Relaxed structures from a DFT study of Mo(HN(CH3)2)(NH) adsorbed on Mo/N-terminated β-Mo2N(001)

They can include metastable forms and reference structures, such as a clean host or a free molecule. Learned potentials proposed many of the starting structures, and made any amorphous part.

A slab (C2H8Mo73N38), relaxed in rev-vdW-DF2 with the first 72 atoms held:
121
Lattice="12.0037 0 0 -3.0009 9.0027 0 0 0 27.5" pbc="T T F"
Mo 1.511 1.5 6
Mo 7.512 1.5 6
Mo -1.49 4.501 6
Mo 4.511 4.501 6
Mo 1.51 7.502 6
Mo 7.512 7.502 6
N 0.01 0 6.094
N 6.012 0 6.094
N 3.011 3.001 6.094
N 9.013 3.001 6.094
N 0.01 6.002 6.094
N 6.012 6.002 6.094
Mo 4.511 1.5 6.189
Mo 10.513 1.5 6.189
Mo 1.511 4.501 6.189
Mo 7.512 4.501 6.189
Mo -1.49 7.502 6.189
Mo 4.511 7.502 6.189
Mo 3.011 0 7.997
Mo 9.013 0 7.997
Mo 0.01 3.001 7.997
Mo 6.012 3.001 7.997
Mo 3.011 6.002 7.997
Mo 9.013 6.002 7.997
N 1.511 1.5 8.091
N 7.512 1.5 8.091
N -1.49 4.501 8.091
N 4.511 4.501 8.091
N 1.51 7.502 8.091
N 7.512 7.502 8.091
Mo 0.01 0 8.185
Mo 6.012 0 8.185
Mo 3.011 3.001 8.185
Mo 9.013 3.001 8.185
Mo 0.01 6.002 8.185
Mo 6.012 6.002 8.185
Mo 4.511 1.5 9.993
Mo 10.513 1.5 9.993
Mo 1.511 4.501 9.993
Mo 7.512 4.501 9.993
Mo -1.49 7.502 9.993
Mo 4.511 7.502 9.993
N 3.011 0 10.088
N 9.013 0 10.088
N 0.01 3.001 10.088
N 6.012 3.001 10.088
N 3.011 6.002 10.088
N 9.013 6.002 10.088
Mo 1.511 1.5 10.182
Mo 7.512 1.5 10.182
Mo -1.49 4.501 10.182
Mo 4.511 4.501 10.182
Mo 1.51 7.502 10.182
Mo 7.512 7.502 10.182
Mo 0.01 0 11.99
Mo 6.012 0 11.99
Mo 3.011 3.001 11.99
Mo 9.013 3.001 11.99
Mo 0.01 6.002 11.99
Mo 6.012 6.002 11.99
N 4.511 1.5 12.084
N 10.513 1.5 12.084
N 1.511 4.501 12.084
N 7.512 4.501 12.084
N -1.49 7.502 12.084
N 4.511 7.502 12.084
Mo 3.011 0 12.178
Mo 9.013 0 12.178
Mo 0.01 3.001 12.178
Mo 6.012 3.001 12.178
Mo 3.011 6.002 12.178
Mo 9.013 6.002 12.178
N -2.986 8.998 14.047
N 3.013 8.987 14.032
Mo 1.514 1.494 14.088
Mo 7.507 1.493 14.146
N 3.007 3.004 14.051
N 9.011 2.993 14.053
Mo 4.463 4.501 14.141
N 0.005 6.007 14.066
N 6.03 5.987 14.053
Mo 4.488 1.458 14.231
Mo 10.497 4.515 14.162
Mo 7.594 4.56 14.225
Mo 1.491 7.539 14.171
Mo 4.53 7.473 14.24
Mo 7.524 7.507 14.16
Mo 10.513 1.498 14.256
Mo 1.536 4.506 14.269
Mo -1.508 7.486 14.266
Mo -0.013 3.026 15.976
Mo 6.016 3.01 16.039
Mo 3.028 6 16.007
Mo 6.023 5.993 16.044
Mo 9.017 6.001 15.99
Mo 6.017 8.998 15.99
Mo 8.939 8.971 16.049
Mo 3.058 0.151 16.096
Mo 3.099 2.91 16.137
Mo 9.081 3.007 16.056
Mo 0.036 5.978 16.057
Mo 2.944 8.914 16.104
N 1.388 1.515 16.157
N 7.589 1.485 16.264
N 4.497 4.562 16.312
N -1.491 4.536 16.355
N 1.474 7.442 16.353
N 7.5 7.461 16.35
N 3.366 1.611 17.844
Mo 5.3 1.57 17.809
H 2.639 1.524 18.559
H 7.746 1.702 18.678
N 6.931 1.683 19.317
H 6.971 3.789 19.42
H 4.134 8.597 19.545
C 6.938 2.935 20.108
C 7.047 0.484 20.18
H 6.018 2.99 20.707
H 6.144 0.395 20.8
H 7.928 0.563 20.84
H 7.809 2.965 20.785

A slab (C2H8Mo73N38), relaxed in rev-vdW-DF2 with the first 72 atoms held:
121
Lattice="12.0037 0 0 -3.0009 9.0027 0 0 0 27.5" pbc="T T F"
Mo 1.511 1.5 6
Mo 7.512 1.5 6
Mo -1.49 4.501 6
Mo 4.511 4.501 6
Mo 1.51 7.502 6
Mo 7.512 7.502 6
N 0.01 0 6.094
N 6.012 0 6.094
N 3.011 3.001 6.094
N 9.013 3.001 6.094
N 0.01 6.002 6.094
N 6.012 6.002 6.094
Mo 4.511 1.5 6.189
Mo 10.513 1.5 6.189
Mo 1.511 4.501 6.189
Mo 7.512 4.501 6.189
Mo -1.49 7.502 6.189
Mo 4.511 7.502 6.189
Mo 3.011 0 7.997
Mo 9.013 0 7.997
Mo 0.01 3.001 7.997
Mo 6.012 3.001 7.997
Mo 3.011 6.002 7.997
Mo 9.013 6.002 7.997
N 1.511 1.5 8.091
N 7.512 1.5 8.091
N -1.49 4.501 8.091
N 4.511 4.501 8.091
N 1.51 7.502 8.091
N 7.512 7.502 8.091
Mo 0.01 0 8.185
Mo 6.012 0 8.185
Mo 3.011 3.001 8.185
Mo 9.013 3.001 8.185
Mo 0.01 6.002 8.185
Mo 6.012 6.002 8.185
Mo 4.511 1.5 9.993
Mo 10.513 1.5 9.993
Mo 1.511 4.501 9.993
Mo 7.512 4.501 9.993
Mo -1.49 7.502 9.993
Mo 4.511 7.502 9.993
N 3.011 0 10.088
N 9.013 0 10.088
N 0.01 3.001 10.088
N 6.012 3.001 10.088
N 3.011 6.002 10.088
N 9.013 6.002 10.088
Mo 1.511 1.5 10.182
Mo 7.512 1.5 10.182
Mo -1.49 4.501 10.182
Mo 4.511 4.501 10.182
Mo 1.51 7.502 10.182
Mo 7.512 7.502 10.182
Mo 0.01 0 11.99
Mo 6.012 0 11.99
Mo 3.011 3.001 11.99
Mo 9.013 3.001 11.99
Mo 0.01 6.002 11.99
Mo 6.012 6.002 11.99
N 4.511 1.5 12.084
N 10.513 1.5 12.084
N 1.511 4.501 12.084
N 7.512 4.501 12.084
N -1.49 7.502 12.084
N 4.511 7.502 12.084
Mo 3.011 0 12.178
Mo 9.013 0 12.178
Mo 0.01 3.001 12.178
Mo 6.012 3.001 12.178
Mo 3.011 6.002 12.178
Mo 9.013 6.002 12.178
N 0.008 6.017 14.032
N 6.007 6.007 14.047
N 11.995 0.015 14.053
Mo 1.559 1.501 14.141
N 3.015 2.998 14.051
N 9.014 3.009 14.053
Mo -1.485 4.509 14.145
Mo 4.507 4.508 14.089
N 3.015 8.998 14.066
Mo 10.431 1.442 14.225
Mo 7.528 1.487 14.162
Mo 1.533 4.544 14.231
Mo -1.509 7.532 14.24
Mo 1.53 7.466 14.171
Mo 7.5 7.498 14.16
Mo 4.486 1.496 14.269
Mo 7.512 4.503 14.256
Mo 4.528 7.519 14.266
Mo -0.001 0.009 16.044
Mo 2.993 0.002 16.007
Mo 9.008 0.001 15.99
Mo 0.005 2.993 16.038
Mo 6.034 2.976 15.976
Mo 6.085 6.033 16.049
Mo 9.007 6.007 15.99
Mo 5.986 0.024 16.057
Mo 8.943 2.995 16.056
Mo 2.922 3.092 16.137
Mo 2.963 5.85 16.096
Mo 0.076 6.091 16.104
N 4.633 4.487 16.158
N 1.524 1.44 16.312
N 10.436 4.517 16.262
N 7.513 1.466 16.355
N 7.524 7.544 16.35
N 1.547 7.562 16.353
Mo 0.72 4.432 17.81
N 2.654 4.391 17.844
H 3.38 4.477 18.561
H 10.275 4.298 18.664
N -0.92 4.32 19.309
H 11.048 2.213 19.412
H -1.135 6.407 19.535
C -0.93 3.067 20.1
C -1.047 5.518 20.171
H -0.015 3.015 20.707
H 10.197 3.035 20.77
H 10.07 5.435 20.825
H -0.15 5.611 20.797

A slab (C2H8Mo73N38), relaxed in rev-vdW-DF2 with the first 72 atoms held:
121
Lattice="12.0037 0 0 -3.0009 9.0027 0 0 0 27.5" pbc="T T F"
Mo 1.511 1.5 6
Mo 7.512 1.5 6
Mo -1.49 4.501 6
Mo 4.511 4.501 6
Mo 1.51 7.502 6
Mo 7.512 7.502 6
N 0.01 0 6.094
N 6.012 0 6.094
N 3.011 3.001 6.094
N 9.013 3.001 6.094
N 0.01 6.002 6.094
N 6.012 6.002 6.094
Mo 4.511 1.5 6.189
Mo 10.513 1.5 6.189
Mo 1.511 4.501 6.189
Mo 7.512 4.501 6.189
Mo -1.49 7.502 6.189
Mo 4.511 7.502 6.189
Mo 3.011 0 7.997
Mo 9.013 0 7.997
Mo 0.01 3.001 7.997
Mo 6.012 3.001 7.997
Mo 3.011 6.002 7.997
Mo 9.013 6.002 7.997
N 1.511 1.5 8.091
N 7.512 1.5 8.091
N -1.49 4.501 8.091
N 4.511 4.501 8.091
N 1.51 7.502 8.091
N 7.512 7.502 8.091
Mo 0.01 0 8.185
Mo 6.012 0 8.185
Mo 3.011 3.001 8.185
Mo 9.013 3.001 8.185
Mo 0.01 6.002 8.185
Mo 6.012 6.002 8.185
Mo 4.511 1.5 9.993
Mo 10.513 1.5 9.993
Mo 1.511 4.501 9.993
Mo 7.512 4.501 9.993
Mo -1.49 7.502 9.993
Mo 4.511 7.502 9.993
N 3.011 0 10.088
N 9.013 0 10.088
N 0.01 3.001 10.088
N 6.012 3.001 10.088
N 3.011 6.002 10.088
N 9.013 6.002 10.088
Mo 1.511 1.5 10.182
Mo 7.512 1.5 10.182
Mo -1.49 4.501 10.182
Mo 4.511 4.501 10.182
Mo 1.51 7.502 10.182
Mo 7.512 7.502 10.182
Mo 0.01 0 11.99
Mo 6.012 0 11.99
Mo 3.011 3.001 11.99
Mo 9.013 3.001 11.99
Mo 0.01 6.002 11.99
Mo 6.012 6.002 11.99
N 4.511 1.5 12.084
N 10.513 1.5 12.084
N 1.511 4.501 12.084
N 7.512 4.501 12.084
N -1.49 7.502 12.084
N 4.511 7.502 12.084
Mo 3.011 0 12.178
Mo 9.013 0 12.178
Mo 0.01 3.001 12.178
Mo 6.012 3.001 12.178
Mo 3.011 6.002 12.178
Mo 9.013 6.002 12.178
N 3.007 3.003 14.048
N -2.987 8.997 14.047
N 3.01 8.987 14.039
Mo 1.511 1.496 14.086
Mo 7.5 1.496 14.143
N 9.012 2.993 14.05
Mo 4.461 4.502 14.14
N 0.006 6.006 14.067
N 6.031 5.987 14.053
Mo 4.493 1.46 14.239
Mo 10.497 4.515 14.161
Mo 7.595 4.564 14.223
Mo 1.486 7.541 14.175
Mo 4.537 7.475 14.235
Mo 7.523 7.511 14.163
Mo 10.518 1.502 14.255
Mo 1.534 4.503 14.268
Mo -1.507 7.484 14.266
Mo -0.014 3.027 15.976
Mo 6.027 3.036 16.032
Mo 9.07 3.001 16.049
Mo 3.026 5.995 16.007
Mo 6.026 5.996 16.044
Mo 9.017 6.004 15.988
Mo 6.004 8.999 15.984
Mo 8.944 8.968 16.049
Mo 3.057 0.147 16.089
Mo 3.099 2.905 16.136
Mo 0.038 5.975 16.059
Mo 2.965 8.875 16.107
N 1.389 1.516 16.154
N 7.573 1.49 16.265
N 4.494 4.566 16.313
N -1.498 4.533 16.351
N 1.466 7.44 16.36
N 7.496 7.469 16.352
N 3.369 1.607 17.836
Mo 5.299 1.574 17.775
H 2.639 1.494 18.547
H 8.306 2.702 18.933
H 8.341 0.918 19.005
C 8.004 1.824 19.523
N 6.525 1.814 19.625
H 6.297 3.901 19.798
H 6.263 0.97 20.152
C 6.036 3.002 20.371
H 8.465 1.882 20.524
H 4.944 2.954 20.471
H 6.498 3.054 21.373

A slab (C2H8Mo73N38), relaxed in rev-vdW-DF2 with the first 72 atoms held:
121
Lattice="12.0037 0 0 -3.0009 9.0027 0 0 0 27.5" pbc="T T F"
Mo 1.511 1.5 6
Mo 7.512 1.5 6
Mo -1.49 4.501 6
Mo 4.511 4.501 6
Mo 1.51 7.502 6
Mo 7.512 7.502 6
N 0.01 0 6.094
N 6.012 0 6.094
N 3.011 3.001 6.094
N 9.013 3.001 6.094
N 0.01 6.002 6.094
N 6.012 6.002 6.094
Mo 4.511 1.5 6.189
Mo 10.513 1.5 6.189
Mo 1.511 4.501 6.189
Mo 7.512 4.501 6.189
Mo -1.49 7.502 6.189
Mo 4.511 7.502 6.189
Mo 3.011 0 7.997
Mo 9.013 0 7.997
Mo 0.01 3.001 7.997
Mo 6.012 3.001 7.997
Mo 3.011 6.002 7.997
Mo 9.013 6.002 7.997
N 1.511 1.5 8.091
N 7.512 1.5 8.091
N -1.49 4.501 8.091
N 4.511 4.501 8.091
N 1.51 7.502 8.091
N 7.512 7.502 8.091
Mo 0.01 0 8.185
Mo 6.012 0 8.185
Mo 3.011 3.001 8.185
Mo 9.013 3.001 8.185
Mo 0.01 6.002 8.185
Mo 6.012 6.002 8.185
Mo 4.511 1.5 9.993
Mo 10.513 1.5 9.993
Mo 1.511 4.501 9.993
Mo 7.512 4.501 9.993
Mo -1.49 7.502 9.993
Mo 4.511 7.502 9.993
N 3.011 0 10.088
N 9.013 0 10.088
N 0.01 3.001 10.088
N 6.012 3.001 10.088
N 3.011 6.002 10.088
N 9.013 6.002 10.088
Mo 1.511 1.5 10.182
Mo 7.512 1.5 10.182
Mo -1.49 4.501 10.182
Mo 4.511 4.501 10.182
Mo 1.51 7.502 10.182
Mo 7.512 7.502 10.182
Mo 0.01 0 11.99
Mo 6.012 0 11.99
Mo 3.011 3.001 11.99
Mo 9.013 3.001 11.99
Mo 0.01 6.002 11.99
Mo 6.012 6.002 11.99
N 4.511 1.5 12.084
N 10.513 1.5 12.084
N 1.511 4.501 12.084
N 7.512 4.501 12.084
N -1.49 7.502 12.084
N 4.511 7.502 12.084
Mo 3.011 0 12.178
Mo 9.013 0 12.178
Mo 0.01 3.001 12.178
Mo 6.012 3.001 12.178
Mo 3.011 6.002 12.178
Mo 9.013 6.002 12.178
N 3.02 2.987 14.023
N 3.03 8.986 14.048
N -0.004 0.014 14.05
Mo 1.527 1.514 14.136
N 9.017 3.003 14.055
N 0.003 6.012 14.062
N 6.012 5.991 14.059
Mo 1.489 7.511 14.111
Mo 4.524 1.478 14.245
Mo 7.524 1.492 14.154
Mo -1.485 4.515 14.152
Mo 1.514 4.484 14.234
Mo 4.503 4.475 14.166
Mo 7.497 7.509 14.156
Mo 10.476 1.474 14.257
Mo 7.513 4.505 14.262
Mo -1.487 7.521 14.253
Mo 4.556 7.531 14.251
Mo 6.016 0.031 16.042
Mo 9.015 0.002 15.99
Mo 6.017 3.008 15.995
Mo 9.02 6.008 15.988
Mo 0.013 8.989 15.986
Mo 9.013 8.969 16.042
Mo 0.008 3.034 16.098
Mo 2.932 3.038 16.127
Mo 8.972 3.004 16.05
Mo 0.096 5.959 16.084
Mo 2.977 6.012 16.052
Mo 6.033 6.016 16.06
N 1.517 1.426 16.27
N 7.521 1.492 16.339
N 4.57 4.489 16.315
N 10.465 4.531 16.28
N 1.519 7.549 16.262
N 7.505 7.512 16.341
Mo 1.85 4.393 17.826
N 0.256 3.407 18.132
H -0.597 3.625 18.667
H 4.289 4.717 18.683
N 3.504 4.56 19.336
H 3.938 2.496 19.371
H 3.308 6.64 19.62
C 3.76 3.309 20.087
C 3.403 5.733 20.232
H 2.876 3.062 20.691
H 4.634 3.42 20.751
H 2.512 5.631 20.866
H 4.293 5.813 20.879
